Relaxed surfaces of SrN2O6 (Pa-3)

Miller indices refer to the conventional cell with roughly a = 7.7 Å. A slab's termination, or an adsorbate's site, needn't be the most stable one. Unless it was free, the lattice is the bulk crystal's, which may come from another functional.

A (111) slab (24 N, 72 O and 12 Sr atoms), relaxed in r2SCAN+rVV10:
108
Lattice="10.886 0 0 5.443 9.4275 0 0 0 28.5927" pbc="T T F"
O 6.498 1.706 7.787
O 3.671 2.947 7.787
O 12.383 3.047 7.848
O 6.16 4.775 7.787
O 7.334 6.608 7.848
O 12.942 9.2 7.848
N 6.95 0.744 8.413
N 2.612 3.037 8.413
N 6.767 5.647 8.413
N 0 0 9.595
O 1.133 0.535 9.6
O 9.857 0.714 9.6
O 9.82 5.626 9.637
O 11.989 5.691 9.637
N 10.886 6.285 9.631
O 10.848 7.537 9.637
O 5.34 8.179 9.6
O 6.857 0.732 9.689
O 2.649 3.123 9.689
Sr 5.443 3.143 9.733
O 6.823 5.572 9.689
Sr 10.963 3.133 9.965
Sr 8.118 7.794 9.965
Sr 13.577 7.927 9.965
O 4.047 0.668 10.141
O 8.284 3.171 10.141
O 3.998 5.588 10.141
N 4.431 0.536 11.322
N 8.207 3.569 11.322
N 3.692 5.322 11.322
O 5.092 1.432 11.881
O 7.1 3.694 11.881
O 4.137 4.302 11.881
O 9.261 3.846 11.959
O 13.81 6.097 11.959
O 9.586 8.912 11.959
O 11.244 1.684 12.234
O 12.229 3.617 12.227
O 7.903 6.456 12.227
O 6.722 8.276 12.234
O 12.525 8.782 12.227
O 14.692 8.896 12.234
N 11.914 2.564 12.827
N 7.149 7.255 12.827
N 13.594 9.036 12.827
O 8.125 0 14.012
O 1.38 2.391 14.012
O 6.823 7.037 14.012
O 10.824 5.035 14.23
N 10.886 6.285 14.231
O 12 6.856 14.23
O 9.834 6.964 14.23
Sr 0 0 14.296
Sr 5.443 0 14.296
Sr 2.721 4.714 14.296
Sr 8.164 4.714 14.296
O 6.495 2.463 14.363
O 4.329 2.571 14.363
N 5.443 3.143 14.361
O 5.505 4.393 14.363
O 2.761 0 14.58
O 9.506 2.391 14.58
O 4.063 7.037 14.58
N 2.735 0.391 15.766
N 9.179 2.173 15.766
N 4.415 6.863 15.766
O 1.637 0.532 16.359
O 3.804 0.645 16.365
O 9.607 1.152 16.359
O 8.425 2.971 16.365
O 4.1 5.811 16.365
O 5.085 7.744 16.359
O 6.743 0.516 16.634
O 2.519 3.33 16.634
O 7.068 5.581 16.634
O 12.192 5.126 16.712
O 9.229 5.733 16.712
O 11.237 7.996 16.712
N 12.637 4.105 17.271
N 8.122 5.858 17.271
N 11.898 8.892 17.271
O 12.331 3.839 18.452
O 8.045 6.256 18.452
O 12.281 8.759 18.452
Sr 2.752 1.5 18.628
Sr 8.211 1.633 18.628
Sr 5.366 6.294 18.628
O 9.506 3.856 18.904
Sr 10.886 6.285 18.859
O 13.68 6.304 18.904
O 9.472 8.695 18.904
N 0 0 18.998
O 10.989 1.248 18.992
O 5.48 1.89 18.955
N 5.443 3.143 18.961
O 4.34 3.736 18.955
O 6.509 3.801 18.955
O 6.472 8.714 18.992
O 15.196 8.893 18.992
N 9.562 3.78 20.18
N 13.717 6.391 20.18
N 9.379 8.684 20.18
O 3.387 0.228 20.745
O 8.995 2.82 20.745
O 3.946 6.38 20.745
O 10.169 4.653 20.806
O 12.658 6.481 20.806
O 9.831 7.722 20.806

A (100) slab (16 N, 48 O and 8 Sr atoms), relaxed in r2SCAN+rVV10:
72
Lattice="7.6976 0 0 0 7.6976 0 0 0 30.4662" pbc="T T F"
O 1.815 0.465 7.602
O 2.034 4.314 7.602
O 3.544 1.767 7.846
O 0.305 5.616 7.846
N 2.432 1.354 8.207
N 1.417 5.203 8.207
O 1.899 1.857 9.261
O 1.95 5.705 9.261
O 6.082 2.201 9.507
Sr 3.78 3.777 9.508
O 5.464 6.05 9.507
Sr 0.069 7.626 9.508
N 6.53 2.623 10.6
N 5.016 6.471 10.6
O 6.027 3.641 11.132
O 5.519 7.49 11.132
O 7.471 2.028 11.169
O 4.075 5.877 11.169
O 3.65 2.053 11.63
O 2.145 3.615 11.585
O 0.199 5.902 11.63
O 1.704 7.464 11.585
N 2.624 2.586 12.115
N 1.225 6.435 12.115
O 2.078 2.092 13.124
O 1.77 5.941 13.124
Sr 7.674 3.789 13.299
Sr 3.872 7.637 13.299
O 5.933 1.635 13.514
O 5.614 5.484 13.514
N 6.484 1.162 14.535
N 5.063 5.011 14.535
O 7.503 1.714 15.007
O 4.043 5.563 15.007
O 6.014 0.139 15.082
O 5.532 3.988 15.082
O 2.165 0.139 15.384
O 1.683 3.988 15.384
O 3.654 1.714 15.459
O 0.195 5.563 15.459
N 2.635 1.162 15.931
N 1.214 5.011 15.931
O 2.084 1.635 16.952
O 1.765 5.484 16.952
Sr 3.825 3.789 17.167
Sr 0.024 7.637 17.167
O 5.927 2.092 17.342
O 5.619 5.941 17.342
N 6.472 2.586 18.352
N 5.074 6.435 18.352
O 7.499 2.053 18.836
O 4.048 5.902 18.836
O 5.994 3.615 18.881
O 5.552 7.464 18.881
O 3.622 2.028 19.297
O 2.178 3.641 19.334
O 0.227 5.877 19.297
O 1.671 7.49 19.334
N 2.681 2.623 19.866
N 1.167 6.471 19.866
O 2.233 2.201 20.959
Sr 7.629 3.777 20.959
O 1.616 6.05 20.959
Sr 3.918 7.626 20.959
O 5.748 1.857 21.205
O 5.798 5.705 21.205
N 6.28 1.354 22.259
N 5.266 5.203 22.259
O 7.393 1.767 22.62
O 4.154 5.616 22.62
O 5.663 0.465 22.864
O 5.883 4.314 22.864

A (110) slab (16 N, 48 O and 8 Sr atoms), relaxed in r2SCAN+rVV10:
72
Lattice="7.6976 0 0 0 10.886 0 0 0 26.3472" pbc="T T F"
O 4.843 1.301 7.274
O 4.936 10.007 7.275
N 4.574 0.185 7.771
O 6.006 7.152 8.074
O 1.7 8.977 8.274
O 3.886 0.165 8.857
O 3.628 5.364 8.951
O 7.584 6.02 9.054
N 6.531 6.674 9.087
Sr 3.958 2.691 9.26
Sr 4.042 8.404 9.268
N 1.248 9.542 9.284
O 0.143 10.114 9.29
N 2.702 5.441 9.794
O 2.102 4.389 10.151
O 5.967 6.864 10.227
O 6.079 3.806 10.254
O 2.381 6.535 10.29
O 6.169 1.639 10.354
O 1.939 9.537 10.357
O 2.125 1.479 10.709
N 6.61 2.758 10.713
O 5.559 9.733 10.994
O 7.552 2.838 11.517
Sr 0.056 5.544 11.661
N 2.658 1.733 11.813
O 3.723 2.401 11.849
Sr 0.083 10.844 11.81
O 4.104 8.477 11.99
N 5.104 9.222 12.05
O 0.276 8.137 12.093
O 2.143 1.327 12.873
N 1.278 8.157 12.852
O 5.532 4.363 13.031
O 1.862 7.092 13.136
O 5.655 9.462 13.143
O 1.807 4.145 13.204
O 5.711 6.516 13.211
O 1.683 9.245 13.316
O 5.992 1.395 13.474
N 5.126 5.45 13.495
N 1.255 4.385 14.297
O 4.125 5.47 14.255
O 0.256 5.13 14.357
O 7.572 0.32 14.499
N 6.506 0.989 14.534
Sr 3.932 2.763 14.537
Sr 3.904 8.064 14.686
O 3.704 10.77 14.831
O 1.71 3.874 15.353
O 5.973 1.243 15.638
N 2.761 10.849 15.634
O 2.32 1.083 15.993
O 5.788 4.07 15.99
O 2.118 6.744 16.12
O 6.23 7.072 16.058
O 2.23 9.802 16.093
O 5.951 9.218 16.196
N 6.551 8.167 16.554
Sr 0.109 0.03 17.087
O 3.992 3.493 17.057
N 5.097 4.066 17.064
Sr 0.193 5.203 17.079
N 2.683 6.933 17.26
O 3.735 7.588 17.294
O 7.477 8.243 17.397
O 0.037 2.556 17.491
O 5.548 4.63 18.073
O 2.157 6.455 18.273
N 0.725 2.537 18.576
O 0.994 1.42 19.073
O 1.087 3.601 19.072

A (221) slab (32 N, 96 O and 16 Sr atoms), relaxed in r2SCAN+rVV10 with the first 64 atoms held:
144
Lattice="10.886 0 0 5.443 16.329 0 0 0 28.044" pbc="T T F"
O 4.052 10.487 11.729
O 10.836 8.44 11.828
O 2.439 0.198 12.048
N 8.164 2.82 11.962
Sr 2.721 8.164 12.031
Sr 8.164 8.164 12.031
O 13.89 16.131 12.014
N 8.164 13.509 12.1
O 5.493 7.889 12.234
O 12.277 5.842 12.332
N 1.716 1.144 12.435
O 14.999 14.317 12.442
N 5.443 6.685 12.574
O 7.056 13.846 12.575
O 9.223 13.896 12.646
O 4.334 6.125 12.732
O 6.501 6.041 12.756
O 12.227 13.755 12.832
N 4.438 10.649 12.909
O 8.114 3.542 12.983
O 9.506 6.035 12.989
O 5.16 11.629 13.202
Sr 5.443 3.629 13.314
Sr 10.886 3.629 13.314
O 11.169 11.958 13.425
O 1.38 1.223 13.639
O 2.772 3.716 13.645
N 11.891 12.937 13.718
O 4.102 9.831 13.796
O 6.552 1.132 13.895
O 4.385 1.216 13.872
O 7.106 9.69 13.981
N 5.443 0.572 14.053
O 9.273 9.741 14.052
N 9.17 6.113 14.192
O 12.216 9.269 14.186
O 9.495 1.415 14.295
O 10.836 15.697 14.394
N 8.164 10.077 14.527
O 8.447 7.059 14.58
O 13.325 7.455 14.614
Sr 8.164 15.422 14.597
Sr 13.607 15.422 14.597
N 2.721 4.438 14.666
O 5.493 15.146 14.799
O 12.277 13.1 14.898
O 9.556 5.245 15.008
N 12.602 8.401 15.001
O 1.613 4.774 15.141
N 5.443 13.943 15.14
O 3.78 4.824 15.212
O 6.501 13.299 15.322
O 15.22 13.382 15.298
O 6.784 4.683 15.398
N 9.881 1.577 15.475
O 8.114 10.799 15.549
O 9.506 13.292 15.555
O 10.603 2.557 15.768
Sr 5.443 10.886 15.88
Sr 10.886 10.886 15.88
O 5.726 2.886 15.991
O 12.266 8.48 16.205
O 13.658 10.973 16.21
N 6.448 3.866 16.284
O 7.556 15.34 7.891
O 9.637 2.542 8.239
O 0.932 2.603 8.228
O 6.571 13.454 8.365
N 10.754 2.066 8.535
O 14.526 12.419 8.678
N 6.992 14.57 8.699
O 12.348 12.345 8.755
O 5.524 0.571 9.216
O 10.781 0.962 9.191
O 5.983 10.426 9.211
O 3.923 3.207 9.252
N 13.466 12.456 9.311
Sr 2.601 0.95 9.532
Sr 8.251 0.872 9.645
O 7.154 8.665 9.743
N 10.935 15.739 9.687
O 6.85 14.949 9.907
O 12.012 15.133 9.925
O 9.846 15.181 9.932
N 6.661 9.786 10.019
O 12.488 6.496 10.282
N 4.388 3.324 10.398
O 14.894 15.058 10.412
Sr 5.458 12.64 10.621
O 13.5 12.62 10.574
O 5.045 4.318 10.751
O 11.235 4.771 10.773
Sr 10.915 12.726 10.861
N 11.992 5.695 11.101
O 9.833 10.225 11.111
O 8.225 12.785 11.078
O 4.184 2.392 11.248
O 12.002 10.141 11.159
O 6.87 10.267 11.181
O 7.109 2.429 11.411
N 10.89 9.601 11.362
O 9.276 2.497 11.477
O 1.316 2.011 11.622
N 14.6 15.156 11.625
O 9.567 0.75 16.356
O 6.753 0.306 16.643
O 1.607 0.565 16.743
O 9.473 8.569 16.704
O 3.762 0.769 16.753
O 4.335 8.457 16.775
O 6.505 8.505 16.758
N 9.146 13.392 16.773
N 5.433 7.878 16.93
Sr 2.727 6.272 17.077
Sr 8.198 6.368 17.065
O 8.469 14.386 17.106
O 5.465 6.663 17.247
O 13.197 14.782 17.151
N 2.669 0.907 17.324
N 13.718 11.446 17.393
O 6.843 4.031 17.465
O 10.967 6.093 17.501
N 12.431 15.699 17.48
O 9.472 12.502 17.568
O 3.955 4.075 17.923
N 10.887 4.905 17.868
O 3.974 11.599 17.9
O 9.764 4.369 18.041
N 9.659 8.794 17.95
O 12.677 11.72 17.982
O 11.931 4.231 18.05
Sr 10.82 1.874 18.318
O 10.376 9.729 18.295
Sr 5.551 1.851 18.407
O 2.607 1.401 18.481
O 11.886 15.75 18.6
O 8.281 1.737 18.652
O 9.095 8.032 18.775
N 3.965 4.439 19.147
O 3.444 5.533 19.449
N 8.294 2.058 19.892
O 4.497 3.704 19.99
O 9.405 2.166 20.457
O 7.225 2.253 20.472

A (201) slab (24 N, 72 O and 12 Sr atoms), relaxed in r2SCAN+rVV10 with the first 46 atoms held:
108
Lattice="7.6976 0 0 0 17.2122 0 0 0 26.9825" pbc="T T F"
O 1.76 1.597 11.493
O 7.505 5.983 11.486
N 6.484 15.584 11.452
O 7.505 14.883 11.633
O 1.76 10.624 11.703
O 5.609 10.031 11.837
O 3.657 5.772 11.907
O 5.609 1.846 12.047
N 2.635 5.07 12.088
O 3.657 14.672 12.054
O 6.009 16.253 12.398
N 5.062 9.149 12.537
Sr 0 3.442 12.631
O 5.538 7.991 12.569
Sr 3.849 12.049 12.631
N 2.635 14.948 12.724
O 2.16 16.106 12.692
O 1.689 7.844 12.864
N 5.062 1.814 13.173
O 2.089 5.039 13.214
O 4.041 9.425 13.207
O 4.041 1.113 13.354
O 2.089 14.066 13.425
O 0.192 9.214 13.628
O 5.938 13.473 13.558
O 0.192 0.902 13.775
O 5.938 5.288 13.768
N 1.213 8.513 13.809
O 5.538 2.483 14.119
O 6.009 11.433 14.291
N 6.484 12.591 14.259
N 1.213 1.179 14.445
O 1.689 2.336 14.413
Sr 3.849 6.885 14.352
Sr 0 15.491 14.352
O 2.16 11.286 14.585
N 6.484 5.257 14.895
O 1.76 8.481 14.935
O 7.505 12.867 14.928
O 1.76 0.297 15.146
O 7.505 4.555 15.075
O 3.657 12.657 15.35
O 5.609 16.916 15.279
O 3.657 4.345 15.497
O 5.609 8.731 15.49
N 2.635 11.955 15.53
O 4.961 3.267 8.035
O 2.038 14.218 8.023
O 3.242 7.499 8.235
O 5.57 12.286 8.628
O 5.058 1.201 8.732
O 3.657 15.537 8.653
N 2.528 15.063 8.809
N 4.674 2.364 8.858
O 1.686 8.878 8.897
N 2.272 7.79 8.96
O 1.69 1.067 9.391
Sr 3.879 5.19 9.36
Sr 7.585 13.742 9.371
N 5.031 12.179 9.748
O 1.866 6.923 9.811
O 1.828 15.435 9.807
O 3.945 2.678 9.858
O 4.002 11.52 9.933
O 6.078 6.634 9.982
O 0.231 2.457 10.215
O 0.294 11.157 10.189
N 1.217 1.704 10.341
O 5.968 15.646 10.31
O 6.02 4.6 10.746
N 6.541 5.734 10.742
O 5.572 12.773 10.744
Sr 3.747 0.016 10.767
Sr 0.058 8.598 11.015
N 1.24 11.479 10.952
O 1.652 12.656 10.966
O 2.151 4.414 11.145
O 6 5.913 15.838
Sr 3.907 1.73 15.968
O 5.5 14.883 16.016
N 5.089 16.061 16.03
N 2.693 4.593 16.241
O 2.171 5.728 16.237
Sr 7.596 10.312 16.216
O 1.723 14.766 16.239
N 5.066 8.623 16.641
O 2.119 11.894 16.673
O 4.079 7.87 16.767
O 4.142 16.383 16.794
O 2.229 3.693 17.001
O 0.154 16.02 17.049
O 0.096 7.649 17.124
O 5.715 3.404 17.171
O 5.676 12.104 17.176
N 1.182 15.361 17.234
Sr 0.03 5.137 17.622
O 5.539 9.261 17.592
Sr 3.736 13.797 17.611
N 6.121 2.537 18.023
O 5.534 1.449 18.086
N 0.826 7.964 18.125
N 6.376 12.477 18.174
O 1.209 9.127 18.251
O 7.506 12.003 18.329
O 1.721 15.254 18.355
O 7.091 2.828 18.747
O 1.112 7.061 18.948
O 5.887 13.321 18.96
